Relaxed point defects in PdS2 (P-1)

Each is one defect in a periodic cell, named by the atoms that it adds and removes. Nearby atoms may have rearranged, and its site needn't be the most stable one. Unless it was free, the lattice is the bulk crystal's, which may come from another functional.

One interstitial H atom (HPd20S40, charge -1), relaxed in r2SCAN+rVV10:
61
Lattice="-3.6978 -7.0673 -7.8164 -7.2907 1.5247 8.3963 -9.1355 3.9249 -6.9673" pbc="T T T"
S -13.152 -1.659 -11.365
Pd -8.291 -5.089 -11.295
Pd -10.98 -2.38 -11.057
S -8.812 -2.943 -10.596
S -14.312 -2.937 -10.178
S -7.068 -2.099 -8.012
S -8.663 -4.883 -7.939
Pd -3.729 -7.029 -7.819
S -8.646 0.618 -7.737
S -12.531 -2.111 -7.63
Pd -6.452 -4.276 -7.479
S -18.053 -2.159 -7.28
S -14.117 0.614 -7.344
Pd -9.188 -1.545 -7.172
Pd -11.944 -4.302 -7.109
Pd -11.893 1.201 -6.875
Pd -14.672 -1.562 -6.84
S -9.742 -3.706 -6.608
S -9.69 1.798 -6.375
S -11.314 -0.987 -6.349
S -16.8 -1.022 -6.06
S -6.811 -4.089 -4.236
S -4.073 -0.169 -4.179
S -6.799 1.432 -3.978
S -12.308 -4.111 -3.849
S -9.548 -0.173 -3.838
Pd -7.374 -6.29 -3.615
Pd -4.654 -3.472 -3.572
S -17.592 1.166 -3.648
S -12.265 1.411 -3.579
S -14.948 -0.255 -3.486
Pd -7.377 -0.777 -3.413
Pd -10.112 -3.567 -3.315
Pd -10.07 1.978 -3.087
Pd -12.802 -0.817 -2.988
S -5.231 -1.338 -2.901
S -7.918 -3.003 -2.818
S -2.585 -2.763 -2.751
Pd -15.529 1.88 -2.815
S -10.629 -1.415 -2.567
S -7.876 2.52 -2.535
S -13.374 -3.021 -2.402
S -13.371 2.494 -2.158
S -3.389 -0.514 -0.34
S -8.877 -0.55 -0.052
S -10.5 -3.337 -0.014
S -10.45 2.168 0.22
Pd -5.519 0.021 0.447
Pd -8.295 -2.736 0.471
Pd -10.997 0.006 0.787
S -2.134 0.616 0.886
S -6.072 -2.153 0.956
Pd -13.729 2.74 1.099
S -7.661 0.575 1.23
S -11.533 -2.158 1.358
S -13.115 0.561 1.632
S -11.519 3.344 1.561
S -5.872 1.345 3.784
H -9.175 -1.992 4.42
Pd -9.2 0.793 4.681
S -7.028 0.067 4.976

One interstitial H atom (HPd20S40, atomic moments summing to 0.8 μB), loosely relaxed in r2SCAN+rVV10:
61
Lattice="-3.6978 -7.0673 -7.8164 -7.2907 1.5247 8.3963 -9.1355 3.9249 -6.9673" pbc="T T T"
S -13.192 -1.687 -11.444
Pd -10.992 -2.332 -11.171
S -14.293 -2.946 -10.192
H -11.643 1.164 -8.694
S -8.645 -4.914 -7.974
S -7.055 -2.14 -8.033
S -8.64 0.591 -7.758
S -12.513 -2.143 -7.631
Pd -6.439 -4.316 -7.491
S -14.104 0.571 -7.34
S -18.027 -2.175 -7.243
Pd -9.168 -1.575 -7.192
Pd -11.914 -4.334 -7.123
Pd -9.144 3.923 -6.934
Pd -14.646 -1.607 -6.825
Pd -11.9 1.171 -6.778
S -9.711 -3.739 -6.632
S -9.663 1.755 -6.363
S -11.286 -1.037 -6.34
S -16.761 -1.102 -5.972
S -6.809 -4.07 -4.19
S -6.782 1.418 -3.99
S -12.28 -4.105 -3.825
S -9.509 -0.191 -3.791
S -17.647 1.272 -3.701
Pd -7.353 -6.291 -3.628
Pd -4.626 -3.501 -3.645
S -12.239 1.397 -3.6
S -14.948 -0.242 -3.526
Pd -7.334 -0.782 -3.361
Pd -10.089 -3.553 -3.272
S -2.435 -2.931 -3.129
Pd -10.05 1.974 -3.091
Pd -12.801 -0.812 -2.997
Pd -15.571 -3.558 -2.92
S -5.164 -1.364 -2.908
Pd -15.553 1.905 -2.876
S -7.896 -2.994 -2.753
S -7.855 2.562 -2.596
S -10.632 -1.405 -2.53
S -13.372 -3.012 -2.403
S -16.126 -1.395 -2.262
S -13.376 2.491 -2.217
S -3.361 -0.557 -0.35
S -8.839 -0.617 0.025
S -10.451 -3.379 0.067
S -10.418 2.124 0.197
Pd -5.489 -0.009 0.434
Pd -8.244 -2.804 0.621
Pd -10.974 -0.031 0.788
S -2.123 0.577 0.89
S -6.007 -2.183 0.992
Pd -13.713 2.707 1.07
S -7.615 0.556 1.24
S -11.534 -2.183 1.373
S -11.497 3.292 1.537
S -13.102 0.532 1.596
S -5.838 1.381 3.779
S -11.335 1.357 4.201
Pd -9.154 0.771 4.606
S -6.985 0.089 4.947

One interstitial H atom (HPd48S96, charge +1), relaxed in r2SCAN+rVV10:
145
Lattice="-3.7204 -12.5727 -8.0401 -10.9206 10.9736 1.2509 -1.8448 2.4002 -15.3636" pbc="T T T"
S -5.924 -8.828 -20.062
S -5.88 -3.276 -19.845
S -8.627 -1.706 -19.592
S -11.361 -3.315 -19.415
Pd -6.462 -6.667 -19.343
S -11.324 2.181 -19.184
Pd -9.179 -3.91 -18.998
S -4.287 -6.055 -18.894
S -14.026 3.72 -18.878
Pd -9.15 1.587 -18.755
Pd -11.905 -1.179 -18.673
S -6.995 -4.515 -18.593
S -9.737 -6.111 -18.393
Pd -14.65 1.535 -18.394
S -9.704 -0.62 -18.166
S -12.456 0.955 -17.934
S -15.197 -0.644 -17.775
S -5.249 -9.184 -16.256
S -6.833 -6.466 -15.995
S -5.229 -3.677 -16.036
S -6.811 -0.961 -15.754
S -5.212 1.824 -15.806
S -10.707 -3.694 -15.624
Pd -4.621 -5.865 -15.522
S -6.792 4.544 -15.53
Pd -7.373 -8.625 -15.427
S -10.688 1.806 -15.388
Pd -1.851 2.403 -15.361
S -12.289 -0.979 -15.346
Pd -4.598 -0.362 -15.285
Pd -7.351 -3.122 -15.2
S -10.664 7.317 -15.177
Pd -10.101 -5.883 -15.108
S -12.268 4.522 -15.137
S -4.017 -8.05 -14.992
Pd -7.331 2.382 -14.971
Pd -10.077 -0.381 -14.874
S -12.247 10.033 -14.905
Pd -12.832 -3.138 -14.794
S -3.992 -2.552 -14.769
S -2.388 0.24 -14.806
Pd -10.059 5.129 -14.655
S -7.888 -5.283 -14.641
Pd -12.813 2.365 -14.567
Pd -15.562 -0.396 -14.477
S -3.981 2.951 -14.539
S -9.471 -2.569 -14.355
S -7.866 0.222 -14.401
Pd -12.789 7.871 -14.351
S -7.848 5.729 -14.178
S -9.45 2.941 -14.133
S -13.351 0.205 -13.999
S -9.429 8.448 -13.915
S -13.333 5.711 -13.795
S -4.974 -5.647 -12.218
S -2.206 -1.737 -12.227
S -7.71 -7.247 -12.052
S -4.953 -0.146 -11.99
S -7.691 -1.742 -11.818
S -4.942 5.354 -11.767
Pd -5.531 -7.845 -11.62
S -10.438 -0.156 -11.552
S -7.669 3.756 -11.591
Pd -2.756 0.405 -11.487
Pd -5.508 -2.346 -11.398
S -13.172 -1.758 -11.413
S -10.411 5.342 -11.361
Pd -8.259 -5.105 -11.309
Pd -5.488 3.153 -11.161
S -13.147 3.743 -11.194
Pd -8.238 0.398 -11.069
S -10.384 10.836 -11.148
S -6.085 -10.048 -11.025
S -3.329 -2.951 -10.97
Pd -10.992 -2.359 -10.976
Pd -8.215 5.9 -10.858
S -6.063 -4.548 -10.807
Pd -10.968 3.144 -10.759
Pd -13.723 0.384 -10.672
S -3.309 2.542 -10.742
S -8.809 -2.965 -10.565
S -6.04 0.951 -10.575
Pd -13.698 5.883 -10.455
Pd -10.943 8.64 -10.545
S -11.544 -4.564 -10.4
S -8.787 2.54 -10.331
S -11.534 0.95 -10.152
S -8.762 8.04 -10.115
S -11.501 6.44 -9.951
S -14.273 2.527 -9.938
S -3.161 -4.899 -8.383
S -7.064 -7.641 -8.257
S -3.134 0.602 -8.162
S -8.642 -4.923 -7.986
S -7.042 -2.13 -8.023
Pd -3.708 -7.06 -7.826
S -7.011 3.376 -7.806
S -8.626 0.582 -7.74
S -12.522 -2.147 -7.618
Pd -3.677 -1.556 -7.597
Pd -6.431 -4.319 -7.512
S -8.593 6.088 -7.54
S -12.498 3.359 -7.379
S -4.254 -9.219 -7.254
S -14.109 0.564 -7.339
Pd -6.406 1.187 -7.288
Pd -9.16 -1.58 -7.181
S -12.474 8.861 -7.182
Pd -11.91 -4.338 -7.109
S -5.829 -6.507 -6.994
S -4.22 -3.714 -7.037
Pd -9.134 3.93 -6.969
S -5.799 -1.001 -6.763
Pd -11.893 1.173 -6.831
S -4.194 1.788 -6.816
Pd -11.866 6.676 -6.663
S -9.695 -3.746 -6.629
S -5.771 4.503 -6.545
S -9.654 1.774 -6.374
S -11.283 -1.042 -6.333
S -9.652 7.276 -6.194
S -11.251 4.494 -6.129
S -11.234 9.988 -5.918
H -12.34 1.497 -5.005
S -1.276 1.421 -4.392
S -4.009 -0.181 -4.228
S -6.752 1.393 -3.993
Pd -1.83 -0.78 -3.793
S -6.734 6.91 -3.772
Pd -4.583 -3.545 -3.722
S -9.458 5.322 -3.621
Pd -4.559 1.961 -3.485
S -12.217 6.908 -3.377
S -2.387 -2.985 -3.206
Pd -7.284 4.708 -3.179
Pd -10.007 1.951 -3.098
S -5.125 -1.408 -2.974
Pd -10.019 7.454 -2.864
S -5.103 4.107 -2.751
Pd -12.765 4.697 -2.825
S -7.828 2.501 -2.578
S -10.576 4.103 -2.372
S -10.569 9.593 -2.117
Pd -2.739 2.743 0.308
Pd -5.463 5.49 0.618
